Relaxed structures: Pbcn CaB2O4(001) on Fm-3m CaS(100)

3 cells of CaB2O4(001) on 9 of CaS(100), with [1-10] along [011]; the film is strained by +0.6% and −3.1% in the plane and +1.8% along its normal. The learned potential PET-MAD placed the film on the substrate, for up to three pairs of terminations. DFT then relaxed up to 6 Å on each side of the interface, with the rest of the substrate held and the rest of the film rigid, and the same atoms of each slab alone.

The interface (72 B, 99 Ca, 144 O and 63 S atoms), relaxed in r2SCAN+rVV10:
378
Lattice="-12.0579 0 0 -4.0193 -12.0579 0 0 0 50.4" pbc="T T F"
S -14.064 -10.05 6.88
S -10.045 -10.05 6.88
S -6.026 -10.05 6.88
S -14.064 -6.031 6.88
S -10.045 -6.031 6.88
S -6.026 -6.031 6.88
S -10.045 -2.012 6.88
S -6.026 -2.012 6.88
S -2.006 -2.012 6.88
Ca -12.054 -8.041 6.961
Ca -8.035 -8.041 6.961
Ca -4.016 -8.041 6.961
Ca -12.055 -4.022 6.961
Ca -8.035 -4.022 6.961
Ca -4.016 -4.022 6.961
Ca -12.054 -0.003 6.961
Ca -8.035 -0.003 6.961
Ca -4.016 -0.003 6.961
Ca -14.065 -10.049 9.72
Ca -10.046 -10.049 9.72
Ca -6.027 -10.049 9.72
Ca -14.065 -6.03 9.72
Ca -10.046 -6.03 9.72
Ca -6.027 -6.03 9.72
Ca -10.046 -2.01 9.72
Ca -6.027 -2.01 9.72
Ca -2.007 -2.01 9.72
S -12.057 -8.039 9.754
S -8.038 -8.039 9.754
S -4.019 -8.039 9.754
S -12.057 -4.02 9.754
S -8.038 -4.02 9.754
S -4.019 -4.02 9.754
S -8.038 -0.001 9.754
S -4.019 -0.001 9.754
S 0 -0.001 9.754
S -14.067 -10.048 12.577
S -10.048 -10.048 12.577
S -6.029 -10.048 12.577
Ca -12.058 -8.039 12.577
Ca -8.039 -8.039 12.577
Ca -4.019 -8.039 12.577
S -10.048 -6.029 12.577
S -6.029 -6.029 12.577
S -2.01 -6.029 12.577
Ca -12.058 -4.019 12.577
Ca -8.039 -4.019 12.577
Ca -4.019 -4.019 12.577
S -10.048 -2.01 12.577
S -6.029 -2.01 12.577
S -2.01 -2.01 12.577
Ca -8.039 0 12.577
Ca -4.019 0 12.577
Ca 0 0 12.577
Ca -14.067 -10.048 15.419
Ca -10.048 -10.048 15.419
Ca -6.029 -10.048 15.419
S -12.058 -8.039 15.419
S -8.039 -8.039 15.419
S -4.019 -8.039 15.419
Ca -10.048 -6.029 15.419
Ca -6.029 -6.029 15.419
Ca -2.01 -6.029 15.419
S -12.058 -4.019 15.419
S -8.039 -4.019 15.419
S -4.019 -4.019 15.419
Ca -10.048 -2.01 15.419
Ca -6.029 -2.01 15.419
Ca -2.01 -2.01 15.419
S -8.039 0 15.419
S -4.019 0 15.419
S 0 0 15.419
S -14.067 -10.048 18.261
S -10.048 -10.048 18.261
S -6.029 -10.048 18.261
Ca -12.058 -8.039 18.261
Ca -8.039 -8.039 18.261
Ca -4.019 -8.039 18.261
S -10.048 -6.029 18.261
S -6.029 -6.029 18.261
S -2.01 -6.029 18.261
Ca -12.058 -4.019 18.261
Ca -8.039 -4.019 18.261
Ca -4.019 -4.019 18.261
S -10.048 -2.01 18.261
S -6.029 -2.01 18.261
S -2.01 -2.01 18.261
Ca -8.039 0 18.261
Ca -4.019 0 18.261
Ca 0 0 18.261
S -12.026 -12.055 21.068
S -8.047 -12.05 21.147
Ca -14.063 -10.051 21.075
Ca -10.048 -10.045 21.117
Ca -6.007 -10.047 21.135
S -8.014 -8.055 21.108
S -12.025 -8.034 21.093
S -4.034 -8.042 21.115
Ca -14.067 -6.057 21.108
Ca -10.03 -6.014 21.101
Ca -6.028 -6.03 21.141
S -12.076 -4.015 21.055
S -8.023 -4.012 21.115
S -4.042 -4.011 21.087
Ca -10.046 -1.996 21.053
Ca -6.058 -2.006 21.139
Ca -2.032 -2.006 21.098
S -0.043 -0.003 21.074
S -14.032 -10.088 23.784
Ca -12.084 -3.975 23.804
Ca -4.067 -4.041 23.821
S -10.094 -1.953 23.768
Ca -8.072 -12.053 23.942
Ca -12.075 -12.02 23.901
Ca -11.95 -8.044 23.931
Ca -7.972 -8.014 23.863
S -14.058 -6.015 23.919
S -9.978 -6.021 23.902
Ca -0.069 -0.038 23.901
S -9.972 -10.044 24.044
Ca -3.905 -8.082 24.006
Ca -8.14 -3.975 24.007
S -2.15 -2.036 23.982
S -6.009 -6.021 24.068
S -6.011 -10.044 24.204
S -6.087 -2.001 24.191
O -12.274 -11.704 26.221
O -9.2 -3.7 26.236
O -11.646 -3.44 26.164
O -0.285 -0.615 26.187
O -3.192 -8.474 26.252
O -11.123 -7.822 26.26
B -10.325 -2.983 26.307
B -13.326 -10.948 26.545
B -13.979 -8.508 26.619
B -11.097 -0.609 26.618
B -12.029 -6.981 26.712
B -12.4 -4.518 26.662
O -1.637 -4.369 26.747
O -13.13 -9.589 26.798
O -14.586 -11.398 26.884
O -13.366 -7.278 26.929
O -10.25 -1.681 26.855
O -11.653 -5.653 26.953
Ca -10.662 -9.948 27.073
Ca -1.899 -2.025 27.06
Ca -4.621 -10.046 27.19
Ca -9.302 -5.956 27.17
Ca -7.882 -1.807 27.179
O -8.51 -11.324 27.276
Ca -3.218 -5.919 27.314
O -7.206 -7.317 27.382
O -4.321 -1.597 27.541
O -5.602 -5.6 27.615
B -7.228 -10.993 27.712
O -6.952 -9.626 27.727
B -5.902 -6.967 27.74
O -5.987 -3.263 27.734
B -5.105 -0.463 27.688
B -7.801 -8.53 27.763
B -6.487 -4.567 27.908
B -4.648 -2.924 27.87
O -6.252 -11.826 28.038
O -9.082 -8.51 28.088
O -4.948 -7.78 28.155
O -3.672 -3.731 28.228
O -6.335 -0.39 28.162
O -7.726 -4.716 28.313
O -11.525 -9.551 29.222
O -0.965 -2.304 29.18
O -3.719 -10.362 29.302
O -10.187 -5.592 29.3
O -8.798 -1.519 29.263
O -2.398 -6.317 29.404
B -14.738 -11.161 29.518
B -12.816 -9.572 29.502
B -12.027 -3.115 29.506
B -10.097 -1.545 29.506
B -13.427 -7.132 29.592
B -11.479 -5.57 29.573
O -13.409 -10.822 29.701
O -13.688 -8.502 29.678
O -12.315 -4.469 29.713
O -10.693 -2.795 29.701
O -10.971 -0.473 29.658
O -12.098 -6.805 29.784
Ca -1.298 -0.115 30.215
Ca -10.003 -8.129 30.261
Ca -4.012 -8.133 30.272
Ca -8.661 -4.138 30.308
Ca -2.652 -4.088 30.285
Ca -7.303 -0.074 30.29
O -7.384 -10.855 30.775
O -7.647 -8.523 30.842
O -6.045 -6.825 30.893
O -4.71 -2.818 30.924
O -4.965 -0.487 30.947
B -8.709 -11.175 31.009
B -6.791 -9.605 30.987
B -7.378 -7.16 31.026
O -6.336 -4.494 31.009
B -5.462 -5.57 31.093
B -6.048 -3.128 31.083
B -4.104 -1.57 31.054
O -9.722 -10.351 31.221
O -7.058 -2.293 31.246
O -2.796 -1.566 31.243
O -5.508 -9.596 31.287
O -8.401 -6.357 31.253
O -4.166 -5.547 31.318
O -12.221 -11.78 32.404
O -3.062 -8.509 32.355
O -10.881 -7.761 32.404
O -1.723 -4.489 32.355
O -9.541 -3.742 32.404
O -0.383 -0.47 32.355
B -13.234 -10.958 32.612
B -13.826 -8.506 32.603
B -11.895 -6.939 32.612
B -12.486 -4.486 32.603
B -10.555 -2.92 32.612
B -11.146 -0.467 32.603
O -12.966 -9.591 32.729
O -11.626 -5.571 32.729
O -10.286 -1.552 32.729
O -14.564 -11.28 32.792
O -13.224 -7.26 32.792
O -11.884 -3.241 32.792
Ca -10.599 -9.969 33.367
Ca -4.572 -9.976 33.378
Ca -3.233 -5.957 33.378
Ca -9.259 -5.95 33.367
Ca -7.919 -1.93 33.367
Ca -1.893 -1.938 33.378
O -8.536 -11.278 33.952
O -6.938 -9.59 34.008
O -7.197 -7.259 33.952
O -5.598 -5.571 34.008
O -5.857 -3.24 33.952
O -4.259 -1.552 34.008
B -7.205 -10.959 34.132
B -7.796 -8.505 34.139
B -5.866 -6.94 34.132
B -6.456 -4.486 34.139
B -4.526 -2.92 34.132
B -5.117 -0.466 34.139
O -6.197 -11.788 34.342
O -4.857 -7.768 34.342
O -3.518 -3.749 34.342
O -9.088 -8.501 34.391
O -7.748 -4.482 34.391
O -6.409 -0.463 34.391
O -3.708 -10.357 35.508
O -11.527 -9.606 35.461
O -2.368 -6.338 35.508
O -10.187 -5.587 35.461
O -1.028 -2.319 35.508
O -8.847 -1.567 35.461
B -14.748 -11.173 35.721
B -12.82 -9.608 35.713
B -13.408 -7.153 35.721
B -11.48 -5.588 35.713
B -12.069 -3.134 35.721
B -10.141 -1.569 35.713
O -13.676 -8.52 35.842
O -12.337 -4.501 35.842
O -10.997 -0.481 35.842
O -13.417 -10.855 35.902
O -12.077 -6.836 35.902
O -10.738 -2.817 35.902
Ca -10.014 -8.141 36.488
Ca -3.989 -8.147 36.473
Ca -8.675 -4.121 36.488
Ca -2.649 -4.127 36.473
Ca -7.335 -0.102 36.488
Ca -1.309 -0.108 36.473
O -7.388 -10.858 37.062
O -7.646 -8.52 37.126
O -6.048 -6.839 37.062
O -6.306 -4.501 37.126
O -4.708 -2.82 37.062
O -4.966 -0.482 37.126
B -8.72 -11.171 37.242
B -6.793 -9.611 37.247
B -7.381 -7.152 37.242
B -5.453 -5.591 37.247
B -6.041 -3.133 37.242
B -4.113 -1.572 37.247
O -9.735 -10.35 37.449
O -8.395 -6.33 37.449
O -7.056 -2.311 37.449
O -5.499 -9.617 37.493
O -4.16 -5.598 37.493
O -2.82 -1.578 37.493
O -12.221 -11.78 38.619
O -3.062 -8.509 38.569
O -10.881 -7.761 38.619
O -1.723 -4.489 38.569
O -9.541 -3.742 38.619
O -0.383 -0.47 38.569
B -13.234 -10.943 38.75
B -13.813 -8.497 38.74
B -11.895 -6.923 38.75
B -12.473 -4.478 38.74
B -10.555 -2.904 38.75
B -11.133 -0.458 38.74
O -12.949 -9.578 38.784
O -11.61 -5.559 38.784
O -10.27 -1.539 38.784
O -14.566 -11.263 38.896
O -13.226 -7.243 38.896
O -11.886 -3.224 38.896
Ca -10.651 -9.97 39.571
Ca -4.543 -10.002 39.592
Ca -9.311 -5.951 39.571
Ca -3.203 -5.983 39.592
Ca -1.864 -1.964 39.592
Ca -7.971 -1.932 39.571
O -8.55 -11.297 40.139
O -7.21 -7.277 40.139
O -5.871 -3.258 40.139
O -6.945 -9.604 40.189
O -5.605 -5.585 40.189
O -4.266 -1.566 40.189
B -7.221 -10.967 40.32
B -7.803 -8.525 40.335
B -5.881 -6.948 40.32
B -6.464 -4.506 40.335
B -4.541 -2.928 40.32
B -5.124 -0.487 40.335
O -6.204 -11.781 40.559
O -9.094 -8.544 40.614
O -4.864 -7.762 40.559
O -7.754 -4.524 40.614
O -3.525 -3.743 40.559
O -6.415 -0.505 40.614
O -11.733 -9.446 41.543
O -10.393 -5.426 41.543
O -9.053 -1.407 41.543
O -3.546 -10.357 41.657
O -2.206 -6.338 41.657
O -0.866 -2.319 41.657
B -14.696 -11.146 42.2
B -12.889 -9.535 42.165
B -13.356 -7.127 42.2
B -11.55 -5.516 42.165
B -12.017 -3.108 42.2
B -10.21 -1.497 42.165
O -13.391 -10.793 42.539
O -13.693 -8.453 42.542
O -12.051 -6.774 42.539
O -12.353 -4.433 42.542
O -10.711 -2.754 42.539
O -11.013 -0.414 42.542
Ca -10.017 -8.308 42.664
Ca -4.092 -8.142 42.656
Ca -8.677 -4.289 42.664
Ca -2.752 -4.122 42.656
Ca -7.337 -0.27 42.664
Ca -1.412 -0.103 42.656
O -7.482 -10.985 43.404
O -9.894 -10.518 43.392
O -6.142 -6.966 43.404
O -8.554 -6.498 43.392
O -4.802 -2.947 43.404
O -7.214 -2.479 43.392
B -8.832 -11.304 43.453
O -5.523 -9.756 43.452
B -6.841 -9.739 43.472
O -7.73 -8.667 43.481
B -7.493 -7.285 43.453
B -5.502 -5.72 43.472
O -4.184 -5.736 43.452
O -6.39 -4.647 43.481
B -6.153 -3.265 43.453
B -4.162 -1.701 43.472
O -2.844 -1.717 43.452
O -5.05 -0.628 43.481

The strained slab of Pbcn CaB2O4(001) alone (72 B, 36 Ca and 144 O atoms), relaxed in r2SCAN+rVV10:
252
Lattice="-12.0579 0 0 -4.0193 -12.0579 0 0 0 30.24" pbc="T T F"
O -12.069 -11.614 6.644
B -13.13 -10.827 6.599
O -12.892 -9.444 6.576
B -13.782 -8.373 6.582
O -3.042 -8.358 6.588
O -10.73 -7.595 6.645
B -11.791 -6.808 6.6
O -11.552 -5.425 6.576
B -12.442 -4.353 6.584
O -1.702 -4.338 6.589
O -9.389 -3.576 6.647
B -10.45 -2.789 6.602
O -10.213 -1.406 6.577
B -11.102 -0.334 6.583
O -0.362 -0.32 6.59
O -14.481 -11.145 6.652
O -13.141 -7.126 6.653
O -11.801 -3.106 6.655
Ca -4.472 -9.973 7.386
Ca -10.612 -9.801 7.373
Ca -3.132 -5.954 7.386
Ca -9.272 -5.783 7.374
Ca -1.793 -1.935 7.387
Ca -7.932 -1.762 7.374
O -8.579 -11.352 7.494
O -6.931 -9.675 7.492
O -7.238 -7.333 7.492
O -5.592 -5.655 7.49
O -5.9 -3.314 7.496
O -4.253 -1.636 7.491
B -7.274 -10.999 7.838
B -5.934 -6.98 7.836
B -4.595 -2.961 7.838
B -7.736 -8.593 7.871
B -6.397 -4.575 7.872
B -5.057 -0.554 7.871
O -6.374 -11.79 8.391
O -5.033 -7.77 8.39
O -3.694 -3.751 8.391
O -8.889 -8.687 8.499
O -7.549 -4.671 8.501
O -6.21 -0.648 8.499
O -11.529 -9.556 9.416
O -10.189 -5.538 9.417
O -8.85 -1.518 9.417
O -3.689 -10.343 9.476
O -2.349 -6.324 9.476
O -1.01 -2.305 9.477
B -14.734 -11.158 9.731
B -12.815 -9.58 9.717
B -13.394 -7.138 9.731
B -11.475 -5.561 9.717
B -12.054 -3.119 9.732
B -10.136 -1.542 9.717
O -13.403 -10.829 9.924
O -13.674 -8.501 9.867
O -12.064 -6.81 9.925
O -12.334 -4.481 9.867
O -10.724 -2.79 9.925
O -10.994 -0.462 9.867
Ca -9.967 -8.155 10.483
Ca -4.019 -8.109 10.46
Ca -8.627 -4.136 10.483
Ca -2.679 -4.09 10.46
Ca -7.288 -0.116 10.483
Ca -1.339 -0.071 10.46
O -7.399 -10.878 11.171
O -6.059 -6.858 11.171
O -4.719 -2.839 11.171
B -8.735 -11.197 11.307
B -6.802 -9.626 11.315
O -7.671 -8.547 11.276
B -7.395 -7.178 11.307
B -5.462 -5.606 11.315
O -6.332 -4.527 11.278
B -6.055 -3.158 11.308
B -4.122 -1.587 11.315
O -4.992 -0.508 11.277
O -9.764 -10.371 11.42
O -8.424 -6.352 11.421
O -7.084 -2.333 11.42
O -5.489 -9.619 11.463
O -4.15 -5.599 11.464
O -2.81 -1.58 11.464
O -12.222 -11.781 12.599
O -3.063 -8.509 12.55
O -10.882 -7.761 12.599
O -1.724 -4.49 12.55
O -9.542 -3.742 12.599
O -0.384 -0.47 12.55
B -13.235 -10.959 12.807
B -13.827 -8.506 12.798
B -11.896 -6.939 12.807
B -12.487 -4.487 12.798
B -10.556 -2.92 12.807
B -11.147 -0.467 12.798
O -12.967 -9.591 12.923
O -11.627 -5.572 12.923
O -10.287 -1.552 12.923
O -14.565 -11.28 12.986
O -13.225 -7.261 12.986
O -11.885 -3.241 12.986
Ca -10.6 -9.969 13.561
Ca -4.573 -9.976 13.572
Ca -3.234 -5.957 13.572
Ca -9.26 -5.95 13.561
Ca -7.92 -1.931 13.561
Ca -1.894 -1.938 13.572
O -8.537 -11.278 14.147
O -7.198 -7.259 14.147
O -5.858 -3.24 14.147
O -6.939 -9.591 14.203
O -5.599 -5.571 14.203
O -4.26 -1.552 14.203
B -7.206 -10.959 14.326
B -7.797 -8.505 14.333
B -5.867 -6.94 14.326
B -6.457 -4.486 14.333
B -4.527 -2.921 14.326
B -5.118 -0.467 14.333
O -6.198 -11.788 14.537
O -4.859 -7.769 14.537
O -3.519 -3.749 14.537
O -9.089 -8.502 14.586
O -7.749 -4.482 14.586
O -6.41 -0.463 14.586
O -3.709 -10.357 15.703
O -11.528 -9.606 15.656
O -2.369 -6.338 15.703
O -10.188 -5.587 15.656
O -1.029 -2.319 15.703
O -8.848 -1.568 15.656
B -14.749 -11.173 15.916
B -12.821 -9.608 15.908
B -13.409 -7.154 15.916
B -11.481 -5.589 15.908
B -12.069 -3.134 15.916
B -10.142 -1.569 15.908
O -13.677 -8.52 16.037
O -12.338 -4.501 16.037
O -10.998 -0.482 16.037
O -13.418 -10.856 16.097
O -12.078 -6.836 16.097
O -10.739 -2.817 16.097
Ca -10.015 -8.141 16.683
Ca -3.99 -8.147 16.668
Ca -8.676 -4.122 16.683
Ca -2.65 -4.128 16.668
Ca -7.336 -0.102 16.683
Ca -1.31 -0.108 16.668
O -7.389 -10.859 17.257
O -7.647 -8.521 17.32
O -6.049 -6.84 17.257
O -6.307 -4.501 17.32
O -4.709 -2.82 17.257
O -4.967 -0.482 17.32
B -8.721 -11.172 17.437
B -6.793 -9.611 17.442
B -7.382 -7.152 17.437
B -5.454 -5.591 17.442
B -6.042 -3.133 17.437
B -4.114 -1.572 17.442
O -9.736 -10.35 17.644
O -8.396 -6.33 17.644
O -7.056 -2.311 17.644
O -5.5 -9.617 17.687
O -4.16 -5.598 17.687
O -2.821 -1.579 17.687
O -12.222 -11.781 18.814
O -3.063 -8.509 18.764
O -10.882 -7.761 18.814
O -1.724 -4.49 18.764
O -9.542 -3.742 18.814
O -0.384 -0.47 18.764
B -13.235 -10.943 18.945
B -13.814 -8.497 18.935
B -11.896 -6.924 18.945
B -12.474 -4.478 18.935
B -10.556 -2.905 18.945
B -11.134 -0.459 18.935
O -12.95 -9.578 18.979
O -11.611 -5.559 18.979
O -10.271 -1.54 18.979
O -14.567 -11.263 19.091
O -13.227 -7.244 19.091
O -11.887 -3.224 19.091
Ca -10.652 -9.97 19.766
Ca -4.544 -10.002 19.787
Ca -9.312 -5.951 19.766
Ca -3.204 -5.983 19.787
Ca -1.865 -1.964 19.787
Ca -7.972 -1.932 19.766
O -8.551 -11.297 20.334
O -7.211 -7.278 20.334
O -5.872 -3.258 20.334
O -6.946 -9.604 20.384
O -5.606 -5.585 20.384
O -4.266 -1.566 20.384
B -7.222 -10.967 20.515
B -7.804 -8.525 20.53
B -5.882 -6.948 20.515
B -6.465 -4.506 20.53
B -4.542 -2.929 20.515
B -5.125 -0.487 20.53
O -6.205 -11.782 20.754
O -9.095 -8.544 20.808
O -4.865 -7.762 20.754
O -7.755 -4.525 20.808
O -3.526 -3.743 20.754
O -6.416 -0.505 20.808
O -11.734 -9.446 21.738
O -10.394 -5.427 21.738
O -9.054 -1.407 21.738
O -3.547 -10.358 21.852
O -2.207 -6.338 21.852
O -0.867 -2.319 21.852
B -14.697 -11.147 22.395
B -12.89 -9.536 22.36
B -13.357 -7.128 22.395
B -11.55 -5.516 22.36
B -12.018 -3.108 22.395
B -10.211 -1.497 22.36
O -13.392 -10.793 22.734
O -13.694 -8.453 22.736
O -12.052 -6.774 22.734
O -12.354 -4.434 22.736
O -10.712 -2.755 22.734
O -11.014 -0.414 22.736
Ca -10.018 -8.309 22.858
Ca -4.093 -8.142 22.851
Ca -8.678 -4.289 22.858
Ca -2.753 -4.123 22.851
Ca -7.338 -0.27 22.858
Ca -1.413 -0.103 22.851
B -8.833 -11.304 23.648
O -7.483 -10.986 23.599
O -9.895 -10.518 23.587
O -5.524 -9.756 23.647
B -7.494 -7.285 23.648
O -6.143 -6.966 23.599
O -8.555 -6.499 23.587
O -4.185 -5.737 23.647
B -6.154 -3.266 23.648
O -4.803 -2.947 23.599
O -7.215 -2.479 23.587
O -2.845 -1.717 23.647
B -6.842 -9.74 23.667
O -7.731 -8.667 23.676
B -5.503 -5.72 23.667
O -6.391 -4.648 23.676
B -4.163 -1.701 23.667
O -5.051 -0.629 23.676
